Relaxed crystal structures

Ru2Si3 (Pbcn), relaxed in r2SCAN+rVV10:
{"group": "Pbcn", "cell": {"a": 11.06, "b": 8.935, "c": 5.526}, "sites": [["Ru", "4c", 0, 0.0401, 0.25], ["Ru", "4c", 0, 0.576, 0.25], ["Ru", "8d", 0.2457, 0.1877, 0.2368], ["Si", "8d", 0.0738, 0.2063, 0.9429], ["Si", "8d", 0.1325, 0.3967, 0.3958], ["Si", "8d", 0.1794, 0.0631, 0.5867]]}

ThRu4Si6 (I-42m), relaxed in r2SCAN+rVV10:
{"group": "I-42m", "cell": {"a": 6.392, "c": 8.772}, "sites": [["Th", "2a", 0, 0, 0], ["Ru", "8i", 0.8269, 0.8269, 0.411], ["Si", "8i", 0.818, 0.818, 0.6939], ["Si", "4c", 0, 0.5, 0]]}

Ru3Al2Si3 (P-4n2), relaxed in r2SCAN+rVV10:
{"group": "P-4n2", "cell": {"a": 5.694, "c": 13.514}, "sites": [["Ru", "2a", 0, 0, 0], ["Ru", "4e", 0, 0, 0.3275], ["Ru", "2d", 0, 0.5, 0.75], ["Ru", "4h", 0, 0.5, 0.0828], ["Si", "4f", 0.1669, 0.3331, 0.25], ["Si", "8i", 0.2911, 0.1506, 0.4384], ["Al", "8i", 0.3144, 0.3413, 0.6558]]}

MgRu3Si4 (P-1), relaxed in r2SCAN+rVV10:
{"group": "P-1", "cell": {"a": 4.605, "b": 6.618, "c": 8.099, "alpha": 103.14, "beta": 106.63, "gamma": 100.11}, "sites": [["Ru", "2i", 0.0412, 0.2834, 0.4082], ["Ru", "2i", 0.157, 0.3243, 0.0605], ["Ru", "2i", 0.3666, 0.0165, 0.2271], ["Mg", "2i", 0.0515, 0.6478, 0.2787], ["Si", "2i", 0.4029, 0.6701, 0.0501], ["Si", "2i", 0.1956, 0.9812, 0.892], ["Si", "2i", 0.2731, 0.0393, 0.5295], ["Si", "2i", 0.4539, 0.5898, 0.6412]]}

MgRu2OsSi4 (P-1), relaxed in r2SCAN+rVV10:
{"group": "P-1", "cell": {"a": 4.599, "b": 6.652, "c": 8.125, "alpha": 103.39, "beta": 106.6, "gamma": 99.99}, "sites": [["Ru", "2i", 0.0416, 0.2831, 0.4084], ["Os", "2i", 0.1587, 0.3236, 0.061], ["Ru", "2i", 0.368, 0.0163, 0.2279], ["Mg", "2i", 0.0501, 0.6489, 0.2805], ["Si", "2i", 0.4051, 0.6705, 0.0538], ["Si", "2i", 0.1966, 0.9799, 0.8922], ["Si", "2i", 0.2736, 0.0407, 0.53], ["Si", "2i", 0.453, 0.5905, 0.6404]]}

ScRu2OsAlSi3 (P-1), relaxed in r2SCAN:
{"group": "P-1", "cell": {"a": 4.694, "b": 6.808, "c": 8.175, "alpha": 102.82, "beta": 107.52, "gamma": 100.24}, "sites": [["Ru", "2i", 0.0454, 0.2863, 0.4065], ["Os", "2i", 0.1457, 0.317, 0.0642], ["Ru", "2i", 0.3744, 0.023, 0.2339], ["Sc", "2i", 0.0761, 0.6559, 0.2859], ["Al", "2i", 0.4102, 0.6711, 0.0449], ["Si", "2i", 0.1898, 0.9833, 0.8934], ["Si", "2i", 0.2779, 0.0529, 0.5348], ["Si", "2i", 0.4516, 0.5902, 0.643]]}

MgRu2OsGeSi3 (P-1), relaxed in r2SCAN:
{"group": "P-1", "cell": {"a": 4.653, "b": 6.705, "c": 8.234, "alpha": 103.38, "beta": 106.85, "gamma": 99.82}, "sites": [["Ru", "2i", 0.0485, 0.2882, 0.415], ["Os", "2i", 0.1639, 0.3271, 0.0618], ["Ru", "2i", 0.3704, 0.0162, 0.2342], ["Mg", "2i", 0.0485, 0.6467, 0.2793], ["Si", "2i", 0.4018, 0.6679, 0.055], ["Ge", "2i", 0.1936, 0.977, 0.8859], ["Si", "2i", 0.2718, 0.0382, 0.5258], ["Si", "2i", 0.4549, 0.5913, 0.64]]}

Mg2FeRu3Os2Si8 (P-1), relaxed in r2SCAN+rVV10:
{"group": "P-1", "cell": {"a": 9.139, "b": 6.613, "c": 8.053, "alpha": 103.48, "beta": 106.74, "gamma": 99.75}, "sites": [["Ru", "2i", 0.2734, 0.2788, 0.4084], ["Ru", "2i", 0.7671, 0.2822, 0.4058], ["Os", "2i", 0.3301, 0.3217, 0.0619], ["Os", "2i", 0.8268, 0.3229, 0.0585], ["Fe", "2i", 0.4344, 0.0163, 0.2243], ["Ru", "2i", 0.9335, 0.0173, 0.228], ["Mg", "2i", 0.2786, 0.6534, 0.2835], ["Mg", "2i", 0.7737, 0.6486, 0.2799], ["Si", "2i", 0.4553, 0.6757, 0.062], ["Si", "2i", 0.9522, 0.6715, 0.0532], ["Si", "2i", 0.3553, 0.9778, 0.898], ["Si", "2i", 0.8438, 0.981, 0.8896], ["Si", "2i", 0.3938, 0.0452, 0.5431], ["Si", "2i", 0.8848, 0.0398, 0.5294], ["Si", "2i", 0.4774, 0.5989, 0.6411], ["Si", "2i", 0.9758, 0.5901, 0.6411]]}

ScReRu2Si4 (P-1), relaxed in r2SCAN:
{"group": "P-1", "cell": {"a": 4.546, "b": 6.734, "c": 8.417, "alpha": 103.64, "beta": 106.12, "gamma": 99.97}, "sites": [["Ru", "2i", 0.0392, 0.2808, 0.4061], ["Re", "2i", 0.1633, 0.3245, 0.0742], ["Ru", "2i", 0.3654, 0.0073, 0.2289], ["Sc", "2i", -0.0124, 0.6481, 0.2677], ["Si", "2i", 0.3945, 0.6705, 0.0499], ["Si", "2i", 0.2004, 0.9834, 0.8955], ["Si", "2i", 0.276, 0.0423, 0.5287], ["Si", "2i", 0.4549, 0.5973, 0.6323]]}

MgRu4Os2Al2Si7 (P-1), relaxed in r2SCAN:
{"group": "P-1", "cell": {"a": 9.371, "b": 6.665, "c": 7.989, "alpha": 103.22, "beta": 106.42, "gamma": 100.28}, "sites": [["Ru", "2i", 0.2694, 0.2847, 0.4199], ["Ru", "2i", 0.7711, 0.2861, 0.4131], ["Os", "2i", 0.3321, 0.3188, 0.0528], ["Os", "2i", 0.8156, 0.3237, 0.066], ["Ru", "2i", 0.4349, 0.0209, 0.2315], ["Ru", "2i", 0.933, 0.0211, 0.2329], ["Mg", "2i", 0.2779, 0.6436, 0.2766], ["Al", "2i", 0.7771, 0.6512, 0.2749], ["Si", "2i", 0.4548, 0.6726, 0.0568], ["Al", "2i", 0.9587, 0.6726, 0.055], ["Si", "2i", 0.3489, 0.9758, 0.8889], ["Si", "2i", 0.8449, 0.9805, 0.8913], ["Si", "2i", 0.3841, 0.0302, 0.525], ["Si", "2i", 0.8855, 0.0367, 0.5281], ["Si", "2i", 0.4766, 0.5904, 0.6429], ["Si", "2i", 0.9782, 0.5863, 0.6446]]}

MgRu3Os3Al2Si7 (P-1), relaxed in r2SCAN+rVV10:
{"group": "P-1", "cell": {"a": 9.357, "b": 6.658, "c": 7.986, "alpha": 103.2, "beta": 106.41, "gamma": 100.26}, "sites": [["Ru", "2i", 0.2702, 0.2856, 0.4206], ["Ru", "2i", 0.7705, 0.287, 0.4127], ["Os", "2i", 0.3324, 0.319, 0.0531], ["Os", "2i", 0.8155, 0.324, 0.0659], ["Ru", "2i", 0.4343, 0.0208, 0.2312], ["Os", "2i", 0.9329, 0.0209, 0.233], ["Mg", "2i", 0.2782, 0.6437, 0.2768], ["Al", "2i", 0.7765, 0.6512, 0.2742], ["Si", "2i", 0.4551, 0.6725, 0.0576], ["Al", "2i", 0.9591, 0.6713, 0.0556], ["Si", "2i", 0.3499, 0.9754, 0.8895], ["Si", "2i", 0.8457, 0.9808, 0.8909], ["Si", "2i", 0.3849, 0.0312, 0.5255], ["Si", "2i", 0.884, 0.0356, 0.5258], ["Si", "2i", 0.4768, 0.5902, 0.6429], ["Si", "2i", 0.978, 0.5848, 0.6449]]}

MgFeRu3Os2Al2Si7 (P-1), relaxed in r2SCAN+rVV10:
{"group": "P-1", "cell": {"a": 9.294, "b": 6.608, "c": 7.894, "alpha": 103.21, "beta": 106.56, "gamma": 100.04}, "sites": [["Ru", "2i", 0.272, 0.2819, 0.4177], ["Ru", "2i", 0.7671, 0.2859, 0.4101], ["Os", "2i", 0.3329, 0.3164, 0.0545], ["Os", "2i", 0.8128, 0.3231, 0.0627], ["Fe", "2i", 0.4354, 0.0203, 0.2293], ["Ru", "2i", 0.9321, 0.0224, 0.2325], ["Mg", "2i", 0.2803, 0.6484, 0.2796], ["Al", "2i", 0.776, 0.6526, 0.2752], ["Si", "2i", 0.4588, 0.6775, 0.0673], ["Al", "2i", 0.9576, 0.6737, 0.0526], ["Si", "2i", 0.3572, 0.9734, 0.8957], ["Si", "2i", 0.84, 0.9824, 0.8883], ["Si", "2i", 0.3913, 0.0364, 0.5363], ["Si", "2i", 0.8842, 0.0377, 0.5289], ["Si", "2i", 0.4775, 0.5995, 0.643], ["Si", "2i", 0.9778, 0.5852, 0.6459]]}
